Relaxed surfaces of YHf3N4 (R-3m)

Miller indices refer to the conventional cell with roughly a = 3.2 Å, c = 32.2 Å. A slab's termination, or an adsorbate's site, needn't be the most stable one. Unless it was free, the lattice is the bulk crystal's, which may come from another functional.

A (01-18) slab (15 Hf, 20 N and 5 Y atoms), relaxed in r2SCAN:
40
Lattice="3.2482 0 0 0 13.0576 0 0 0 24.7195" pbc="T T F"
N 0 3.146 7.641
Y 1.624 5.013 7.675
N 0 0.016 7.754
Hf 1.624 1.625 7.836
N 0 6.799 7.765
N 0 9.915 7.765
Hf 1.624 8.332 7.956
Hf 1.624 11.479 7.951
N 1.624 1.596 9.934
Y 0 3.391 10.045
Hf 0 0.022 10.084
N 1.624 5.139 10.063
Hf 0 6.67 10.064
N 1.624 8.281 10.098
Hf 0 9.892 10.112
N 1.624 11.495 10.09
N 0 6.674 12.323
Hf 1.624 11.479 12.347
N 0 13.023 12.306
Y 1.624 1.746 12.36
N 0 3.525 12.413
Hf 1.624 5.069 12.373
Hf 1.624 8.274 12.36
N 0 9.874 12.396
Hf 0 3.469 14.635
N 1.624 5.053 14.629
Hf 0 6.657 14.608
N 1.624 8.267 14.622
Y 0 0.1 14.674
Hf 0 9.878 14.656
N 1.624 11.41 14.657
N 1.624 1.895 14.786
Hf 1.624 5.07 16.769
Hf 1.624 8.217 16.764
Hf 1.624 1.866 16.884
N 0 3.475 16.965
N 0 6.634 16.954
N 0 9.75 16.955
Y 1.624 11.535 17.044
N 0 0.345 17.079

A (0 1 -1 11) slab (36 Hf, 48 N and 12 Y atoms), relaxed in r2SCAN:
96
Lattice="6.4963 0 0 1.6241 14.8531 0 0 0 27.4449" pbc="T T F"
Y 6.496 0.45 7.523
N 1.54 1.948 8.068
N 4.956 1.95 8.07
Hf 3.243 3.239 8.381
Hf 6.499 3.433 8.467
N 1.656 4.909 8.478
N 4.845 4.91 8.502
Hf 3.244 6.393 8.885
Hf 6.505 6.436 8.908
N 1.631 7.989 8.923
N 4.868 7.987 8.934
Hf 3.248 9.547 9.24
Hf 6.5 9.551 9.245
N 1.627 11.038 9.308
N 4.87 11.061 9.262
Y 3.249 12.857 9.452
Y 6.496 12.856 9.459
N 1.622 14.67 9.839
N 4.87 14.629 10.014
Hf 1.651 1.271 10.182
Hf 4.839 1.265 10.172
N 3.248 2.917 10.467
N 6.491 2.905 10.503
Hf 1.613 4.522 10.793
Hf 4.884 4.51 10.813
N 3.257 6.084 10.991
N 6.489 6.095 11.016
Hf 1.614 7.637 11.236
Hf 4.883 7.643 11.24
N 3.251 9.215 11.313
N 6.495 9.228 11.324
Y 1.624 10.992 11.677
Y 4.872 10.991 11.671
N 3.244 12.71 11.947
N 6.5 12.71 11.947
Hf 1.621 14.246 12.106
Hf 4.873 14.214 12.177
N 1.621 0.957 12.473
N 4.874 0.955 12.473
Hf 3.244 2.526 12.701
Hf 6.501 2.558 12.722
N 4.866 4.099 13.045
N 1.63 4.092 13.056
Hf 3.242 5.699 13.207
Hf 6.503 5.704 13.208
N 1.628 7.241 13.428
N 4.869 7.24 13.427
Y 3.249 8.996 13.723
Y 6.496 8.989 13.722
N 1.621 10.745 14.017
N 4.876 10.746 14.018
Hf 3.242 12.282 14.237
Hf 6.502 12.287 14.238
N 1.618 13.894 14.389
N 4.878 13.887 14.399
Hf 1.619 0.575 14.723
Hf 4.876 0.606 14.744
N 3.246 2.178 14.972
N 6.499 2.176 14.972
Hf 1.627 3.739 15.339
Hf 4.872 3.771 15.268
N 3.244 5.276 15.498
N 6.501 5.276 15.498
Y 1.624 6.994 15.768
Y 4.872 6.994 15.774
N 3.25 8.758 16.121
N 6.494 8.771 16.131
Hf 1.634 10.349 16.209
Hf 4.862 10.343 16.204
N 3.255 11.891 16.429
N 6.488 11.902 16.454
Hf 4.861 13.476 16.632
Hf 1.635 13.464 16.652
N 1.629 0.228 16.942
N 4.872 0.216 16.978
Hf 3.282 1.868 17.273
Hf 6.47 1.862 17.262
N 4.874 3.357 17.431
N 1.626 3.316 17.606
Y 3.249 5.13 17.986
Y 6.495 5.129 17.993
N 1.621 6.948 18.136
N 4.874 6.925 18.183
Hf 3.245 8.435 18.199
Hf 6.497 8.438 18.205
N 1.617 9.996 18.522
N 4.876 9.999 18.511
Hf 3.239 11.55 18.537
Hf 6.501 11.593 18.56
N 4.9 13.076 18.943
N 1.592 13.077 18.967
Hf 3.246 14.553 18.978
Hf 6.502 14.746 19.063
N 3.164 1.182 19.375
N 6.581 1.185 19.377
Y 1.625 2.682 19.922

A (01-15) slab (24 Hf, 32 N and 8 Y atoms), relaxed in r2SCAN:
64
Lattice="6.4963 0 0 1.6241 11.6709 0 0 0 25.6042" pbc="T T F"
Y 1.629 11.237 7.415
N 3.141 9.694 7.944
N 6.606 9.696 7.946
Hf 4.872 8.406 8.374
Hf 1.624 8.259 8.459
N 3.278 6.764 8.669
N 6.468 6.759 8.665
Hf 4.877 5.288 9.132
Hf 1.621 5.25 9.155
N 3.254 3.72 9.305
N 6.488 3.747 9.359
Hf 1.636 2.18 9.613
Hf 4.856 2.194 9.627
N 6.497 0.609 9.694
N 3.248 0.719 9.962
Y 3.278 10.621 10.131
Y 6.466 10.623 10.129
N 4.872 8.796 10.428
N 1.627 8.775 10.478
Hf 3.242 7.271 10.955
Hf 6.504 7.272 10.954
N 1.627 5.71 11.207
N 4.868 5.702 11.191
Hf 3.24 4.138 11.602
Hf 6.505 4.152 11.612
N 1.609 2.539 11.695
N 4.885 2.553 11.711
Hf 3.247 1.014 12.2
Hf 6.494 0.993 12.164
N 3.247 11.15 12.46
N 6.496 11.153 12.456
Y 1.621 9.411 12.809
Y 4.875 9.411 12.796
N 3.25 7.671 13.144
N 6.497 7.669 13.149
Hf 1.626 6.137 13.404
Hf 4.874 6.158 13.44
N 3.264 4.612 13.909
N 6.483 4.597 13.893
Hf 1.632 3.013 14.002
Hf 4.864 2.999 13.992
N 3.245 1.441 14.397
N 6.5 1.449 14.414
Hf 3.255 11.551 14.649
Hf 6.489 11.55 14.65
N 4.87 10.047 15.126
N 1.625 10.026 15.176
Y 3.218 8.201 15.473
Y 6.527 8.199 15.475
N 1.625 6.432 15.642
N 4.872 6.541 15.91
Hf 3.236 4.971 15.991
Hf 6.513 4.957 15.977
N 4.88 3.404 16.245
N 1.619 3.431 16.299
Hf 3.251 1.901 16.45
Hf 6.491 1.863 16.472
N 1.594 0.387 16.935
N 4.901 0.392 16.939
Hf 4.872 10.563 17.145
Hf 1.624 10.416 17.23
N 3.355 9.127 17.66
N 6.386 9.126 17.659
Y 4.867 7.585 18.19

A (0 1 -1 11) slab (18 Hf, 24 N and 6 Y atoms), relaxed in r2SCAN with the first 18 atoms held:
48
Lattice="3.2482 0 0 1.6241 14.8531 0 0 0 27.0652" pbc="T T F"
Y 1.624 3.133 11.319
N 3.248 4.876 11.698
Hf 1.624 6.411 11.876
N 3.248 7.998 12.104
Hf 1.624 9.583 12.331
N 3.248 11.167 12.557
Hf 1.624 12.754 12.785
N 3.248 14.289 12.963
Y 3.248 1.179 13.343
N 1.624 2.923 13.722
Hf 3.248 4.457 13.9
N 1.624 6.044 14.129
Hf 3.248 7.629 14.355
N 1.624 9.214 14.581
Hf 3.248 10.801 14.81
N 1.624 12.335 14.987
Y 3.248 14.079 15.367
N 3.248 0.97 15.747
N 3.248 9.045 7.801
Hf 1.624 10.288 7.974
N 3.248 11.988 8.074
Hf 1.624 13.474 8.443
N 1.624 0.202 8.499
Hf 3.249 1.786 8.85
N 1.624 3.288 8.895
Y 3.248 5.068 9.259
N 1.624 6.797 9.661
Hf 3.248 8.271 9.727
N 1.624 9.942 10.074
Hf 3.248 11.566 10.363
N 1.624 13.137 10.544
Hf 3.248 14.696 10.798
N 3.248 1.408 10.923
Hf 1.624 2.532 15.881
N 3.248 4.087 16.117
Hf 1.624 5.656 16.326
N 3.248 7.271 16.58
Hf 1.624 8.909 16.835
N 3.248 10.391 17.097
Y 1.624 12.201 17.534
N 3.248 13.993 17.747
Hf 3.248 0.625 17.83
N 1.625 2.187 18.175
Hf 3.248 3.775 18.239
N 1.624 5.261 18.647
Hf 3.249 6.824 18.65
N 1.624 8.298 19.042
Y 3.248 9.876 19.498

A (01-15) slab (12 Hf, 16 N and 4 Y atoms), relaxed in r2SCAN with the first 12 atoms held:
32
Lattice="3.2482 0 0 1.6241 11.6709 0 0 0 25.3554" pbc="T T F"
Hf 3.248 7.273 10.84
N 1.624 5.705 11.177
Hf 3.248 4.14 11.514
N 1.624 2.576 11.852
Hf 3.248 1.008 12.188
N 3.248 11.178 12.553
Y 1.624 9.411 12.802
N 3.248 7.644 13.051
Hf 1.624 6.143 13.416
N 3.248 4.575 13.753
Hf 1.624 3.01 14.09
N 3.248 1.446 14.428
Y 1.624 11.534 7.522
N 3.248 9.852 7.904
Hf 1.624 8.397 8.395
N 3.248 6.802 8.58
Hf 1.624 5.303 9.072
N 3.248 3.73 9.286
Hf 1.624 2.177 9.579
N 3.248 0.667 9.926
Y 3.248 10.622 10.199
N 1.624 8.797 10.46
Hf 3.248 11.575 14.726
N 1.624 10.044 15.171
N 1.624 6.447 15.627
Y 3.248 8.192 15.652
Hf 3.248 4.944 15.848
N 1.624 3.494 16.371
Hf 3.248 1.946 16.504
N 1.624 0.504 16.939
Hf 1.624 10.474 17.277
N 3.248 9.304 17.571

A (0001) slab (6 Hf, 8 N and 2 Y atoms), relaxed in r2SCAN:
16
Lattice="3.2482 0 0 0 5.626 0 0 0 25.9879" pbc="T T F"
Y 0 5.42 7.792
N 1.624 0.841 9.147
N 0 3.817 9.305
Hf 0 1.898 10.256
Hf 1.624 4.642 10.46
N 0 0.047 11.703
N 1.624 2.774 11.683
Hf 1.624 0.938 12.994
Hf 0 3.751 12.994
N 0 1.829 14.285
N 1.624 4.728 14.305
Hf 1.624 2.859 15.528
Hf 0 5.603 15.731
N 0 3.684 16.683
N 1.624 1.034 16.841
Y 0 2.081 18.196
